Relaxed point defects in CaNbO3 (Pnma)

Each is one defect in a periodic cell, named by the atoms that it adds and removes. Nearby atoms may have rearranged, and its site needn't be the most stable one. Unless it was free, the lattice is the bulk crystal's, which may come from another functional.

One interstitial Fe atom (Ca16FeNb16O48, net moment 2.7 μB), relaxed in r2SCAN with the lattice free:
81
Lattice="0.0857 0.0315 11.0513 5.5848 7.8942 -5.4595 0.1551 15.895 22.1474" pbc="T T T"
O 5.537 9.868 -0.442
Nb 5.603 7.896 0.065
O 1.669 3.606 1.066
O 4.444 8.287 1.653
O 2.878 5.938 2.359
Ca 0.225 1.994 2.64
Nb 2.689 3.964 2.907
O 4.062 7.66 4.359
O 5.558 9.898 5.131
Nb 0.203 3.972 5.371
Fe 2.845 3.961 5.55
Ca 3.089 10.002 5.609
Ca 2.662 6.466 5.676
O 1.592 3.463 6.775
O 4.383 11.5 7.106
O 4.458 8.271 7.174
O 3.012 5.971 7.974
Ca 0.319 2.056 8.223
Nb 2.857 7.957 8.388
Ca 5.369 13.975 8.374
O 2.72 9.927 8.827
O 1.25 4.292 9.38
O 1.186 7.612 9.41
O 4.046 7.626 9.985
O 3.992 12.221 10.005
O 4.039 15.5 10.009
O 5.545 17.848 10.707
Nb 0.096 3.976 11.024
Ca 2.63 5.869 11.037
Nb 0.086 7.921 11.056
Nb 5.673 15.865 11.14
Ca 3.223 10.026 11.158
O 0.214 5.938 11.489
O 1.719 8.286 12.187
O 1.766 11.565 12.191
O 4.576 11.554 12.7
O 4.573 16.174 12.786
O 3.038 13.859 13.369
Nb 2.913 7.958 13.814
Ca 0.389 9.811 13.822
Nb 2.916 11.906 13.816
Ca 5.487 13.799 13.889
O 2.774 9.938 14.293
O 0.809 4.201 14.457
O 1.267 7.673 14.963
O 1.376 12.286 15.089
O 4.135 12.236 15.436
O 4.076 15.448 15.503
O 5.503 17.851 16.271
Ca 3.096 17.32 16.52
Ca 2.669 13.785 16.587
Nb 5.555 19.814 16.825
O 0.341 5.967 16.976
O 1.768 8.37 17.744
O 1.709 11.582 17.811
O 4.577 16.145 18.284
O 5.035 19.617 18.79
O 3.07 13.88 18.954
Nb 3.07 19.822 19.288
Ca 0.358 10.019 19.358
Nb 2.929 11.911 19.431
Nb 2.931 15.859 19.433
Ca 5.533 21.792 19.556
O 2.881 17.848 19.837
O 1.269 12.264 20.547
O 1.315 15.5 20.543
O 4.089 20.18 21.13
Ca 2.621 13.792 22.089
Ca 3.214 17.949 22.21
Nb 5.748 19.842 22.224
O 0.221 13.918 22.638
O 1.799 16.192 23.262
O 4.594 19.526 23.867
Nb 2.988 15.861 24.859
Ca 5.525 21.761 25.024
O 2.832 17.846 25.273
O 1.386 15.547 26.073
O 4.252 20.355 26.472
O 0.287 13.92 28.117
O 1.782 16.157 28.888
Nb 0.241 15.922 33.182
